Relaxed surfaces of MgTeMoO6 (P21212)

Miller indices refer to the conventional cell with roughly a = 5.0 Å, b = 5.2 Å, c = 8.8 Å. A slab's termination, or an adsorbate's site, needn't be the most stable one. Unless it was free, the lattice is the bulk crystal's, which may come from another functional.

A (001) slab (4 Mg, 4 Mo, 24 O and 4 Te atoms), relaxed in r2SCAN+rVV10:
36
Lattice="5.0195 0 0 0 5.2547 0 0 0 30.9407" pbc="T T F"
O 0.749 1.488 7.293
O 4.271 3.767 7.293
Mo 0 2.627 8.314
Te 2.51 0 8.891
O 3.676 1.714 9.227
O 1.344 3.541 9.227
O 1.39 0.896 10.126
O 3.63 4.359 10.126
Mg 2.51 2.627 10.778
Mg 0 0 11.343
O 3.899 1.73 11.997
O 1.12 3.525 11.997
O 1.177 0.91 12.886
O 3.843 4.345 12.886
Te 0 2.627 13.233
Mo 2.51 0 13.805
O 3.258 1.14 14.834
O 1.762 4.114 14.834
O 0.748 1.487 16.106
O 4.271 3.768 16.106
Mo 0 2.627 17.136
Te 2.51 0 17.708
O 3.686 1.718 18.055
O 1.333 3.537 18.055
O 1.389 0.897 18.943
O 3.63 4.357 18.943
Mg 2.51 2.627 19.598
Mg 0 0 20.163
O 3.899 1.731 20.815
O 1.12 3.523 20.815
O 1.166 0.914 21.714
O 3.854 4.341 21.714
Te 0 2.627 22.049
Mo 2.51 0 22.626
O 3.259 1.139 23.647
O 1.761 4.115 23.647
